Relaxed structures: P6322 Ni3N(0001) on R-3m NaHoS2(0001)

3 cells of Ni3N(0001) on 4 of NaHoS2(0001), with [10-10] along [1-210]; the film is strained by −0.7% and −0.7% in the plane and +0.9% along its normal. The learned potential PET-MAD placed the film on the substrate, for up to three pairs of terminations. DFT then relaxed up to 6 Å on each side of the interface, with the rest of the substrate held and the rest of the film rigid, and the same atoms of each slab alone.

The interface (12 Ho, 18 N, 12 Na, 54 Ni and 24 S atoms), relaxed in r2SCAN+rVV10:
120
Lattice="-7.8649 0 0 3.9324 -6.8112 0 0 0 46.08" pbc="T T F"
Na -1.995 -3.422 6.832
Na -3.961 -0.016 6.832
S -3.927 -4.536 8.246
S -0.011 -4.547 8.189
S -5.894 -1.13 8.246
S -1.977 -1.142 8.189
Ho 1.983 -5.668 9.714
Ho 0.017 -2.263 9.714
Ho -1.988 -5.688 9.773
Ho -3.954 -2.283 9.773
S 0.019 -6.798 11.263
S -1.947 -3.392 11.263
S 1.945 -3.417 11.266
S -0.021 -0.011 11.266
Na -3.932 -4.541 13.044
Na 0 -4.541 13.044
Na -5.899 -1.135 13.044
Na -1.966 -1.135 13.044
S -1.966 -5.676 14.813
S 1.966 -5.676 14.813
S -3.932 -2.27 14.813
S 0 -2.27 14.813
Ho -1.966 -3.406 16.319
Ho 1.966 -3.406 16.319
Ho -3.932 0 16.319
Ho 0 0 16.319
S -3.932 -4.541 17.825
S 0 -4.541 17.825
S -5.899 -1.135 17.825
S -1.966 -1.135 17.825
Na -1.966 -5.676 19.594
Na 1.966 -5.676 19.594
Na -3.932 -2.27 19.594
Na 0 -2.27 19.594
S -3.924 -6.8 21.364
S -5.892 -3.397 21.366
S -1.988 -3.414 21.362
S -3.954 -0.005 21.362
Ho -3.959 -4.551 22.914
Ho 0.006 -4.529 22.871
Ho -5.926 -1.144 22.914
Ho -1.959 -1.123 22.865
S -0.02 -2.271 24.349
S -1.967 -5.671 24.384
S 1.948 -5.68 24.354
S -3.93 -2.261 24.37
Na 0.003 -6.787 25.901
Na -1.969 -3.402 25.883
N -0.464 -3.807 27.843
N -4.343 -1.513 27.835
N 3.505 -6.08 27.855
Ni -3.073 -5.311 28.731
Ni -0.423 -5.304 28.749
Ni 2.19 -5.341 28.715
Ni -4.341 -3.017 28.727
Ni 0.847 -3.044 28.717
Ni -5.666 -0.795 28.731
Ni -0.412 -0.768 28.729
Ni -1.744 -3.074 28.794
Ni -3.066 -0.759 28.766
N -1.748 -6.079 29.798
N 2.19 -3.8 29.764
N -1.735 -1.524 29.812
Ni -0.41 -6.803 30.874
Ni -1.779 -4.557 30.878
Ni 0.891 -4.585 30.857
Ni -4.346 -4.533 30.853
Ni -5.705 -2.281 30.854
Ni -3.044 -2.32 30.879
Ni -0.394 -2.263 30.87
Ni -6.982 -0.053 30.866
Ni -1.777 0.001 30.87
N 3.501 -6.064 31.915
N -0.429 -3.804 31.916
N -4.369 -1.533 31.916
Ni -3.056 -5.289 32.981
Ni -0.41 -5.325 32.981
Ni 2.168 -5.325 32.977
Ni -4.346 -3.057 32.978
Ni -1.758 -3.057 32.981
Ni 0.879 -3.019 32.979
Ni -5.699 -0.787 32.977
Ni -3.058 -0.752 32.981
Ni -0.413 -0.78 32.979
N -1.743 -6.071 34.042
N 2.189 -3.801 34.042
N -1.743 -1.53 34.042
Ni 0.879 -4.587 35.096
Ni -4.342 -4.544 35.099
Ni -1.768 -4.545 35.099
Ni -5.7 -2.274 35.099
Ni -3.054 -2.317 35.096
Ni -0.41 -2.273 35.099
Ni -6.986 -0.046 35.096
Ni -4.342 -0.003 35.099
Ni -1.768 -0.004 35.099
N 3.5 -6.072 36.16
N -0.432 -3.801 36.16
N -4.365 -1.531 36.16
Ni -3.046 -5.301 37.205
Ni -0.42 -5.329 37.204
Ni 2.171 -5.317 37.203
Ni -4.352 -3.058 37.204
Ni -1.761 -3.047 37.203
Ni 0.887 -3.03 37.205
Ni -5.694 -0.776 37.203
Ni -3.046 -0.76 37.205
Ni -0.42 -0.788 37.204
N -1.742 -6.072 38.393
N 2.191 -3.801 38.393
N -1.742 -1.531 38.393
Ni 2.178 -6.756 39.24
Ni -4.293 -4.583 39.237
Ni 0.826 -4.607 39.24
Ni -1.754 -4.485 39.24
Ni -3.107 -2.337 39.24
Ni -0.361 -2.313 39.237
Ni -5.687 -2.215 39.24
Ni -7.039 -0.067 39.24
Ni -4.293 -0.043 39.237

The strained slab of P6322 Ni3N(0001) alone (18 N and 54 Ni atoms), relaxed in r2SCAN+rVV10:
72
Lattice="-7.8649 0 0 3.9324 -6.8112 0 0 0 25.6" pbc="T T F"
N 3.499 -6.066 7.131
N -0.433 -3.796 7.131
N -4.365 -1.526 7.131
Ni -3.08 -5.301 8.012
Ni -0.415 -5.293 8.01
Ni 2.193 -5.335 8.011
Ni -1.739 -3.064 8.011
Ni -4.347 -3.023 8.01
Ni 0.853 -3.03 8.012
Ni -5.672 -0.794 8.011
Ni -3.08 -0.76 8.012
Ni -0.415 -0.752 8.01
N -1.745 -6.066 9.06
N 2.188 -3.796 9.06
N -1.745 -1.526 9.06
Ni -0.41 -6.798 10.138
Ni 0.887 -4.586 10.138
Ni -4.342 -4.528 10.138
Ni -1.778 -4.545 10.138
Ni -5.71 -2.274 10.138
Ni -3.046 -2.316 10.138
Ni -0.41 -2.257 10.138
Ni -6.978 -0.045 10.138
Ni -1.778 -0.004 10.138
N 3.499 -6.066 11.187
N -0.434 -3.796 11.187
N -4.366 -1.526 11.187
Ni -3.057 -5.286 12.252
Ni -0.413 -5.32 12.252
Ni 2.168 -5.323 12.251
Ni -1.764 -3.052 12.251
Ni -4.346 -3.05 12.252
Ni 0.875 -3.015 12.252
Ni -5.697 -0.782 12.251
Ni -0.414 -0.779 12.252
Ni -3.057 -0.745 12.252
N -1.745 -6.066 13.315
N 2.188 -3.796 13.315
N -1.745 -1.526 13.315
Ni -0.411 -6.81 14.372
Ni 2.163 -6.811 14.372
Ni 0.877 -4.582 14.369
Ni -4.344 -4.539 14.372
Ni -1.769 -4.54 14.372
Ni -5.702 -2.27 14.372
Ni -3.055 -2.312 14.369
Ni -0.411 -2.269 14.372
Ni -6.988 -0.041 14.369
N 3.499 -6.067 15.433
N -0.434 -3.796 15.433
N -4.366 -1.526 15.433
Ni -3.047 -5.296 16.477
Ni -0.421 -5.324 16.476
Ni 2.17 -5.312 16.476
Ni -4.354 -3.054 16.476
Ni -1.762 -3.042 16.476
Ni 0.885 -3.025 16.477
Ni -5.695 -0.772 16.476
Ni -3.047 -0.755 16.477
Ni -0.421 -0.783 16.476
N -1.743 -6.067 17.666
N 2.189 -3.796 17.666
N -1.743 -1.526 17.666
Ni 2.177 -6.751 18.512
Ni -4.295 -4.579 18.51
Ni 0.824 -4.603 18.513
Ni -1.756 -4.481 18.512
Ni -3.108 -2.332 18.513
Ni -0.362 -2.308 18.51
Ni -5.688 -2.21 18.512
Ni -7.041 -0.062 18.513
Ni -4.295 -0.038 18.51

The interface (12 Ho, 18 N, 12 Na, 54 Ni and 24 S atoms), relaxed in r2SCAN+rVV10:
120
Lattice="-7.8649 0 0 3.9324 -6.8112 0 0 0 46.08" pbc="T T F"
Na -1.995 -3.422 6.546
Na -3.961 -0.016 6.546
S -0.011 -4.547 7.903
S -1.977 -1.142 7.903
S -3.927 -4.536 7.96
S -5.894 -1.13 7.96
Ho 1.983 -5.668 9.429
Ho 0.017 -2.263 9.429
Ho -1.988 -5.688 9.488
Ho -3.954 -2.283 9.488
S 0.019 -6.798 10.977
S -1.947 -3.392 10.977
S 1.945 -3.417 10.98
S -0.021 -0.011 10.98
Na -3.932 -4.541 12.758
Na 0 -4.541 12.758
Na -5.899 -1.135 12.758
Na -1.966 -1.135 12.758
S -1.966 -5.676 14.528
S 1.966 -5.676 14.528
S -3.932 -2.27 14.528
S 0 -2.27 14.528
Ho -1.966 -3.406 16.033
Ho 1.966 -3.406 16.033
Ho -3.932 0 16.033
Ho 0 0 16.033
S -3.932 -4.541 17.539
S 0 -4.541 17.539
S -5.899 -1.135 17.539
S -1.966 -1.135 17.539
Na -1.966 -5.676 19.309
Na 1.966 -5.676 19.309
Na -3.932 -2.27 19.309
Na 0 -2.27 19.309
S -3.919 -6.806 21.08
S -5.887 -3.398 21.08
S -1.973 -3.411 21.086
S -3.941 -0.006 21.088
Ho -3.949 -4.552 22.611
Ho 0.021 -4.53 22.584
Ho -5.917 -1.147 22.616
Ho -1.945 -1.124 22.584
S -1.967 -5.677 24.088
S 1.973 -5.673 24.072
S -3.932 -2.272 24.087
S 0.003 -2.269 24.082
Na 0.025 -6.799 25.517
Na -1.956 -3.402 25.521
Ni -4.598 -5.072 28.047
Ni -2.046 -5.17 28.075
Ni 0.504 -5.053 28.092
Ni -5.994 -2.895 28.052
Ni -3.418 -2.766 28.086
Ni -0.677 -2.803 28.097
Ni -2.067 -0.633 28.083
Ni -7.343 -0.513 28.053
Ni -4.588 -0.519 28.175
N 1.893 -5.848 28.885
N -2.062 -3.589 28.913
N -6.002 -1.327 28.902
Ni -2.089 -6.612 30.132
Ni 0.601 -6.625 30.144
Ni 3.204 -6.596 30.104
Ni -3.358 -4.365 30.113
Ni -0.739 -4.325 30.132
Ni 1.862 -4.344 30.106
Ni -4.678 -2.058 30.136
Ni -2.082 -2.075 30.131
Ni 0.582 -2.092 30.117
N -0.742 -5.862 31.159
N -4.678 -3.593 31.158
N -0.743 -1.315 31.154
Ni -4.659 -5.121 32.227
Ni -2.077 -5.112 32.234
Ni 0.571 -5.076 32.235
Ni -6.011 -2.843 32.233
Ni -3.365 -2.812 32.235
Ni -0.726 -2.843 32.233
Ni -4.655 -0.576 32.236
Ni -2.071 -0.571 32.235
Ni -7.295 -0.539 32.233
N 1.878 -5.86 33.292
N -2.054 -3.589 33.292
N -5.987 -1.319 33.292
Ni -2.078 -6.605 34.36
Ni 0.568 -6.644 34.359
Ni 3.21 -6.603 34.36
Ni -3.365 -4.373 34.359
Ni -0.723 -4.332 34.36
Ni 1.854 -4.335 34.36
Ni -4.655 -2.062 34.36
Ni -2.078 -2.064 34.36
Ni 0.568 -2.103 34.359
N -0.744 -5.859 35.419
N -4.677 -3.589 35.419
N -0.744 -1.319 35.419
Ni -4.66 -5.125 36.469
Ni -2.083 -5.106 36.469
Ni 0.578 -5.079 36.471
Ni -0.727 -2.855 36.469
Ni -6.015 -2.836 36.469
Ni -3.354 -2.808 36.471
Ni -4.66 -0.585 36.469
Ni -2.083 -0.565 36.469
Ni -7.287 -0.538 36.471
N 1.878 -5.859 37.568
N -2.054 -3.589 37.568
N -5.987 -1.319 37.568
Ni -2.051 -6.582 38.613
Ni 0.537 -6.632 38.615
Ni 3.216 -6.637 38.615
Ni -3.395 -4.362 38.615
Ni -0.716 -4.367 38.615
Ni 1.882 -4.311 38.613
Ni -4.649 -2.096 38.615
Ni 0.537 -2.091 38.615
Ni -2.051 -2.041 38.613
N -0.744 -5.86 39.524
N -4.676 -3.59 39.524
N -0.744 -1.319 39.524

The strained slab of P6322 Ni3N(0001) alone (18 N and 54 Ni atoms), relaxed in r2SCAN+rVV10:
72
Lattice="-7.8649 0 0 3.9324 -6.8112 0 0 0 25.6" pbc="T T F"
Ni -2.062 -5.182 7.081
Ni -4.598 -5.074 7.081
Ni 0.508 -5.054 7.084
Ni -5.994 -2.911 7.081
Ni -3.425 -2.784 7.084
Ni -0.665 -2.804 7.082
Ni -2.062 -0.642 7.081
Ni -7.357 -0.514 7.084
Ni -4.598 -0.533 7.082
N 1.883 -5.861 7.884
N -2.05 -3.591 7.885
N -5.982 -1.32 7.885
Ni -2.074 -6.62 9.118
Ni 0.588 -6.635 9.118
Ni 3.201 -6.593 9.118
Ni -3.345 -4.365 9.119
Ni 1.859 -4.35 9.117
Ni -0.731 -4.323 9.119
Ni -4.664 -2.052 9.119
Ni -2.074 -2.08 9.117
Ni 0.588 -2.095 9.119
N -0.739 -5.86 10.147
N -4.672 -3.589 10.147
N -0.739 -1.319 10.147
Ni -4.653 -5.117 11.226
Ni -2.072 -5.112 11.225
Ni 0.574 -5.08 11.226
Ni -6.004 -2.841 11.225
Ni -3.358 -2.809 11.226
Ni -0.721 -2.846 11.226
Ni -4.653 -0.576 11.226
Ni -2.072 -0.571 11.225
Ni -7.291 -0.539 11.226
N 1.883 -5.86 12.282
N -2.05 -3.589 12.282
N -5.982 -1.319 12.282
Ni 0.572 -6.644 13.35
Ni -3.361 -4.373 13.35
Ni 0.572 -2.103 13.35
Ni -2.074 -6.605 13.351
Ni 3.214 -6.603 13.35
Ni -0.718 -4.332 13.35
Ni 1.859 -4.335 13.351
Ni -4.651 -2.062 13.35
Ni -2.074 -2.064 13.351
N -0.74 -5.859 14.41
N -4.673 -3.589 14.41
N -0.74 -1.319 14.41
Ni -4.655 -5.125 15.46
Ni -2.079 -5.106 15.46
Ni 0.583 -5.079 15.462
Ni -0.723 -2.855 15.46
Ni -6.011 -2.836 15.46
Ni -3.35 -2.808 15.462
Ni -4.655 -0.584 15.46
Ni -2.079 -0.565 15.46
Ni -7.282 -0.538 15.462
N 1.883 -5.859 16.558
N -2.05 -3.589 16.558
N -5.982 -1.318 16.558
Ni -2.047 -6.582 17.604
Ni 0.542 -6.632 17.605
Ni 3.22 -6.637 17.605
Ni -3.391 -4.362 17.605
Ni -0.712 -4.366 17.605
Ni 1.886 -4.311 17.604
Ni -4.645 -2.096 17.605
Ni 0.542 -2.091 17.605
Ni -2.047 -2.041 17.604
N -0.74 -5.86 18.515
N -4.672 -3.59 18.515
N -0.74 -1.319 18.515
